Relaxed structures: Fm-3m Cu(110) on P21/m ZrTe3(001)

8 cells of Cu(110) on 3 of ZrTe3(001), with [001] along [1-10]; the film is strained by +1.5% and −3.6% in the plane and +1.1% along its normal. The learned potential PET-MAD placed the film on the substrate, for up to three pairs of terminations. DFT then relaxed up to 6 Å on each side of the interface, with the rest of the substrate held and the rest of the film rigid, and the same atoms of each slab alone.

The interface (Cu80Te36Zr12), relaxed in r2SCAN+rVV10:
128
Lattice="3.9717 5.9159 0 -7.9433 5.9159 0 0 0 44.8" pbc="T T F"
Te -6.947 6.913 7.235
Te -2.975 6.913 7.235
Te 0.996 6.913 7.235
Te -2.98 3.787 7.285
Te 0.992 3.787 7.285
Te -2.98 9.703 7.285
Zr -0.992 2.375 8.952
Zr -4.963 8.291 8.952
Zr -0.992 8.291 8.952
Te -4.964 5.337 10.097
Te -0.992 5.337 10.097
Te 2.979 5.337 10.097
Te -2.979 2.366 11.155
Te 0.993 2.366 11.155
Te -2.979 8.283 11.155
Zr -6.95 5.329 12.292
Zr -2.979 5.329 12.292
Zr 0.993 5.329 12.292
Te -0.993 0.789 14.031
Te -4.965 3.914 13.958
Te -0.993 3.914 13.958
Te -4.965 6.705 14.031
Te -0.993 6.705 14.031
Te -4.965 9.83 13.958
Te -2.979 2.373 17.333
Te 0.993 2.372 17.333
Te -2.979 8.288 17.333
Te -2.979 5.163 17.406
Te 0.993 5.163 17.406
Te -2.979 11.079 17.406
Zr -4.965 3.748 19.071
Zr -0.993 3.748 19.071
Zr -4.965 9.664 19.071
Te -0.992 0.79 20.226
Te -4.968 6.711 20.213
Te -0.989 6.701 20.212
Te -2.978 3.74 21.266
Te 0.994 3.741 21.254
Te -2.979 9.658 21.266
Zr -6.937 6.726 22.384
Zr -2.978 6.701 22.378
Zr 0.979 6.675 22.381
Te -1.008 2.268 24.028
Te -4.953 5.214 24.037
Te 2.989 5.212 24.029
Te -1.002 8.178 24.041
Te -1.022 5.224 24.117
Te -4.936 8.168 24.123
Cu -0.045 6.631 26.235
Cu -5.909 6.692 26.232
Cu -1.957 3.728 26.318
Cu -3.998 9.591 26.321
Cu -0.007 2.203 26.386
Cu -3.957 5.183 26.397
Cu 1.995 5.204 26.387
Cu -1.998 8.139 26.397
Cu 1.97 2.946 27.581
Cu -3.952 2.956 27.555
Cu -5.974 4.449 27.555
Cu 0.02 4.457 27.581
Cu -7.91 5.92 27.564
Cu -1.992 5.908 27.603
Cu -3.961 7.41 27.606
Cu 1.956 7.401 27.566
Cu -0.009 2.215 28.833
Cu -1.98 3.697 28.822
Cu -3.978 5.168 28.843
Cu 2 5.186 28.833
Cu -5.953 6.657 28.8
Cu 0 6.662 28.8
Cu -1.975 8.148 28.842
Cu -3.973 9.621 28.823
Cu 0.005 0.01 30.114
Cu -3.967 2.962 30.111
Cu 1.987 2.959 30.114
Cu -5.958 4.439 30.111
Cu 0.003 4.442 30.113
Cu -1.981 5.923 30.12
Cu -3.972 7.395 30.12
Cu 1.985 7.391 30.114
Cu 0.003 2.221 31.385
Cu -1.985 3.7 31.381
Cu -3.967 5.177 31.388
Cu 1.987 5.181 31.385
Cu -5.956 6.659 31.379
Cu 0.003 6.658 31.379
Cu -1.986 8.14 31.388
Cu -3.968 9.617 31.381
Cu 0.002 0.003 32.666
Cu -1.984 1.482 32.666
Cu -3.97 2.961 32.666
Cu 1.988 2.961 32.666
Cu -5.955 4.44 32.666
Cu 0.002 4.44 32.666
Cu -1.984 5.919 32.666
Cu -3.97 7.398 32.666
Cu 0.003 2.221 33.917
Cu -1.983 3.7 33.917
Cu -3.969 5.179 33.917
Cu 1.988 5.179 33.917
Cu -5.955 6.658 33.917
Cu 0.003 6.658 33.917
Cu -1.983 8.137 33.917
Cu -3.969 9.616 33.917
Cu -1.983 1.48 35.166
Cu -3.969 2.96 35.166
Cu -5.955 4.439 35.166
Cu 0.003 4.439 35.166
Cu -7.94 5.918 35.166
Cu -1.983 5.918 35.166
Cu -3.969 7.396 35.166
Cu -5.955 8.876 35.166
Cu 0.003 2.216 36.464
Cu -1.983 3.695 36.464
Cu -3.969 5.174 36.464
Cu 1.989 5.174 36.464
Cu -5.954 6.653 36.464
Cu 0.003 6.653 36.464
Cu -1.983 8.132 36.464
Cu -3.969 9.611 36.464
Cu 0.002 4.434 37.622
Cu -1.984 5.913 37.622
Cu -3.969 7.392 37.622
Cu 1.988 7.392 37.622
Cu -5.955 8.871 37.622
Cu 0.002 8.871 37.622
Cu -1.984 10.35 37.622
Cu -3.969 11.829 37.622

The strained slab of Fm-3m Cu(110) alone (Cu80), relaxed in r2SCAN+rVV10:
80
Lattice="3.9717 5.9159 0 -7.9433 5.9159 0 0 0 25.6" pbc="T T F"
Cu 0.002 2.219 7.146
Cu -1.983 3.698 7.147
Cu -3.97 5.176 7.147
Cu 1.986 5.175 7.146
Cu -5.956 6.655 7.146
Cu 0 6.653 7.146
Cu -1.985 8.133 7.147
Cu -3.97 9.613 7.146
Cu -1.984 1.478 8.308
Cu -3.97 2.957 8.309
Cu -5.956 4.436 8.31
Cu 0.002 4.436 8.312
Cu -7.942 5.915 8.309
Cu -1.985 5.916 8.312
Cu -3.97 7.395 8.311
Cu -5.956 8.873 8.31
Cu 0.001 2.218 9.611
Cu -1.985 3.697 9.612
Cu -3.971 5.176 9.612
Cu 1.988 5.176 9.612
Cu -5.957 6.655 9.611
Cu 0.002 6.656 9.612
Cu -1.984 8.134 9.612
Cu -3.97 9.613 9.612
Cu 0.001 0.001 10.87
Cu -1.984 1.479 10.87
Cu -3.97 2.958 10.871
Cu -5.956 4.437 10.871
Cu 0.002 4.437 10.871
Cu -1.984 5.916 10.871
Cu -3.97 7.395 10.87
Cu -5.956 8.873 10.87
Cu 0.001 2.22 12.16
Cu -1.985 3.698 12.16
Cu -3.971 5.177 12.16
Cu 1.987 5.177 12.16
Cu -5.957 6.657 12.16
Cu 0.001 6.657 12.16
Cu -1.985 8.136 12.16
Cu -3.971 9.614 12.16
Cu 0 0.002 13.431
Cu -1.986 1.481 13.431
Cu -3.972 2.96 13.431
Cu 1.986 2.96 13.431
Cu -5.957 4.439 13.431
Cu 0 4.439 13.431
Cu -1.986 5.918 13.431
Cu -3.972 7.397 13.431
Cu 0.001 2.22 14.682
Cu -1.985 3.699 14.682
Cu -3.971 5.178 14.682
Cu 1.986 5.178 14.682
Cu -5.957 6.657 14.682
Cu 0.001 6.657 14.682
Cu -1.985 8.136 14.682
Cu -3.971 9.615 14.682
Cu 0.001 0.001 15.932
Cu -1.985 1.48 15.932
Cu -3.971 2.959 15.932
Cu 1.987 2.959 15.932
Cu -5.957 4.438 15.932
Cu 0.001 4.437 15.932
Cu -1.985 5.917 15.932
Cu -3.971 7.395 15.932
Cu 0.001 2.215 17.23
Cu -1.985 3.694 17.23
Cu -3.971 5.173 17.23
Cu 1.987 5.173 17.23
Cu -5.956 6.652 17.23
Cu 0.001 6.652 17.23
Cu -1.985 8.131 17.23
Cu -3.971 9.61 17.23
Cu 0 4.433 18.387
Cu -1.986 5.912 18.387
Cu -3.971 7.391 18.387
Cu 1.986 7.391 18.387
Cu -5.957 8.87 18.387
Cu 0 8.87 18.387
Cu -1.986 10.349 18.387
Cu -3.971 11.828 18.387
